Relaxed structures from a DFT study of the aqueous cleavage of the Si-N bond of Si(NH2)2F-NHSiH3 (a cluster model of silicon nitride) by acid hydrolysis with H3O⁺; 3 further explicit waters

They can include metastable forms and fragments. Learned potentials proposed many of the starting structures.

The reactants' complex (1 F, 17 H, 3 N, 4 O and 2 Si atoms, charge +1, singlet), relaxed in B3LYP-D4 in a continuum of water:
27
pbc="F F F"
N -0.76 -1.435 -2.646
Si -0.699 -0.085 -1.658
N -1.781 -0.169 -0.203
F -1.42 1.114 -2.46
N 0.841 0.239 -1.081
Si 2.396 -0.209 -1.733
O -1.735 2.246 1.352
O 0.954 1.68 1.486
O 1.485 -0.863 2.342
O -0.759 -2.137 1.472
H -0.275 -2.301 -2.417
H -1.491 -1.574 -3.34
H -1.456 -0.935 0.449
H -1.799 0.716 0.353
H 1.324 0.086 2.121
H 2.66 -1.662 -1.577
H 3.417 0.556 -0.982
H 2.475 0.117 -3.177
H -2.757 -0.375 -0.452
H -2.259 2.236 2.169
H -1.994 3.061 0.893
H 0.02 1.989 1.528
H 1.505 2.451 1.688
H 0.906 0.783 -0.205
H 1.597 -0.887 3.304
H -0.476 -2.914 0.966
H 0.08 -1.727 1.809

The products' complex (1 F, 17 H, 3 N, 4 O and 2 Si atoms, charge +1, singlet), relaxed in B3LYP-D4 in a continuum of water:
27
pbc="F F F"
N -1.754 -0.554 1.009
Si -0.567 0.882 1.529
N 0.545 2.317 2.2
F -1.609 1.211 2.746
N 0.41 -1.251 -2.255
Si 1.864 -0.288 -2.29
O 0.591 -0.269 1.814
O -0.73 1.695 0.127
O -1.774 0.439 -1.968
O 0.843 -2.704 0.418
H -2.685 -0.215 0.746
H -1.892 -1.223 1.774
H 0.043 3.212 2.172
H 1.397 2.451 1.642
H 0.359 -1.881 -1.444
H 1.733 0.71 -3.38
H 1.979 0.399 -0.984
H 3.11 -1.069 -2.525
H -1.008 -0.187 -2.134
H 1.467 -0.014 2.14
H 0.777 -1.889 0.96
H 0.845 2.184 3.172
H 0.226 -1.799 -3.099
H -1.173 1.27 -0.662
H -1.828 0.996 -2.759
H 0.235 -3.329 0.839
H -1.403 -1.096 0.211

An intermediate (1 F, 17 H, 3 N, 4 O and 2 Si atoms, charge +1, singlet), relaxed in B3LYP-D4 in a continuum of water:
27
pbc="F F F"
N -1.104 1.12 0.472
Si 0.826 0.879 0.618
N 2.763 0.852 0.833
F 0.809 2.111 1.703
N 0.67 -0.742 1.21
Si -0.574 -1.499 2.182
O 1.074 1.243 -0.959
O 0.125 -2.294 -1.303
O -2.062 -0.694 -1.648
O -0.844 1.434 -2.841
H -1.606 1.111 1.367
H -1.3 2.046 0.075
H 3.219 0.133 0.26
H 3.063 0.696 1.801
H 1.567 -1.202 1.379
H -1.05 -0.587 3.254
H -1.746 -1.86 1.349
H 0.018 -2.717 2.778
H 0.448 -1.795 -0.524
H -1.398 2.227 -2.787
H -1.569 0.442 -0.159
H 3.171 1.747 0.542
H 0.799 -2.155 -1.986
H -2.874 -1.177 -1.86
H -1.337 -1.367 -1.602
H -1.422 0.692 -2.539
H 0.336 1.358 -1.614

An intermediate (1 F, 17 H, 3 N, 4 O and 2 Si atoms, charge +1, singlet), relaxed in B3LYP-D4 in a continuum of water:
27
pbc="F F F"
N -1.715 -0.007 -0.762
Si -0.018 0.955 -0.598
N -1.095 2.595 -0.647
F 0.016 1.027 -2.3
N 0.922 -0.762 -0.728
Si 2.576 -0.817 -0.008
O 1.45 1.825 -0.424
O -0.938 -1.313 2.638
O -0.216 0.803 1.107
O -0.999 -2.708 0.313
H -2.421 0.346 -0.107
H -2.112 0.079 -1.703
H -1.705 2.695 0.171
H -0.48 3.414 -0.65
H 0.352 -1.531 -0.324
H 2.541 -0.24 1.346
H 2.935 -2.253 0.072
H 3.511 -0.124 -0.913
H -1.689 2.677 -1.479
H -0.979 -2.389 1.25
H -0.654 -0.521 2.112
H 0.991 -1 -1.726
H 1.848 2.118 -1.255
H -0.2 -1.498 3.238
H 0.457 1.284 1.609
H -0.736 -3.64 0.334
H -1.641 -1.015 -0.567

An intermediate (1 F, 17 H, 3 N, 4 O and 2 Si atoms, charge +1, singlet), relaxed in B3LYP-D4 in a continuum of water:
27
pbc="F F F"
N -0.122 -0.701 -1.545
Si 0.766 0.149 -0.113
N 1.36 -0.97 1.053
F 2.174 0.047 -1.061
N 0.761 1.86 -0.173
Si 1.886 2.881 -1.011
O 0.185 -3.505 0.45
O -2.718 1.817 -0.04
O -0.867 0.171 0.799
O -2.011 -2.105 1.244
H 0.399 -1.525 -1.872
H -1.078 -1.012 -1.341
H 0.532 -4.192 1.038
H 2.366 -1.122 1.075
H 0.036 2.356 0.344
H 1.901 2.629 -2.474
H 1.441 4.279 -0.78
H 3.278 2.747 -0.512
H -1.293 -2.751 1.018
H -0.184 -0.071 -2.355
H 0.721 -2.695 0.648
H -3.022 2.421 0.656
H -2.367 2.397 -0.735
H -1.326 -0.714 1.022
H -1.58 0.815 0.489
H -2.223 -2.265 2.177
H 0.984 -0.942 1.999

An intermediate (1 F, 17 H, 3 N, 4 O and 2 Si atoms, charge +1, singlet), relaxed in B3LYP-D4 in a continuum of water:
27
pbc="F F F"
N 1.241 -0.947 0.277
Si 0.4 0.856 0.322
N -0.622 0.297 1.635
F -0.385 2.38 0.29
N 1.946 1.593 0.556
Si 2.266 3.286 0.706
O -0.444 -1.849 -2.497
O -1.674 -2.999 -0.623
O -2.685 -1.202 0.722
O -0.119 0.497 -1.247
H 1.764 -1.17 1.13
H 0.548 -1.693 0.158
H -1.057 1.044 2.177
H -0.224 -0.377 2.29
H 2.77 0.999 0.62
H 3.731 3.431 0.918
H 1.902 4.064 -0.507
H 1.572 3.913 1.861
H -0.314 -0.939 -2.114
H -0.979 -1.728 -3.297
H 1.9 -1.042 -0.502
H -2.362 -3.602 -0.954
H -1.195 -2.563 -1.445
H -3.262 -0.642 0.178
H -2.149 -2.208 -0.044
H -0.643 1.202 -1.655
H -1.927 -0.599 1.045

An intermediate (1 F, 17 H, 3 N, 4 O and 2 Si atoms, charge +1, singlet), relaxed in B3LYP-D4 in a continuum of water:
27
pbc="F F F"
N 0.464 -1.287 0.867
Si -0.386 0.342 0.214
N -0.987 2.12 -0.319
F -0.611 0.822 1.831
N -1.995 -0.38 0.116
Si -3.212 -0.41 1.326
O 0.156 -0.007 -1.381
O 1.342 1.193 0.447
O 3.49 0.186 -0.565
O 2.189 -1.664 -2.048
H 1.488 -1.283 0.859
H 0.178 -1.487 1.83
H -0.217 2.764 -0.521
H -1.571 2.078 -1.159
H -2.216 -0.893 -0.735
H -4.407 -1.095 0.763
H -3.63 0.951 1.763
H -2.817 -1.143 2.562
H 2.358 -1.615 -3.001
H -0.535 -0.003 -2.058
H 1.384 -1.107 -1.892
H -1.558 2.558 0.41
H 1.543 1.44 1.364
H 2.194 0.8 0.039
H 4.03 -0.234 0.123
H 3.159 -0.557 -1.135
H 0.169 -2.088 0.301
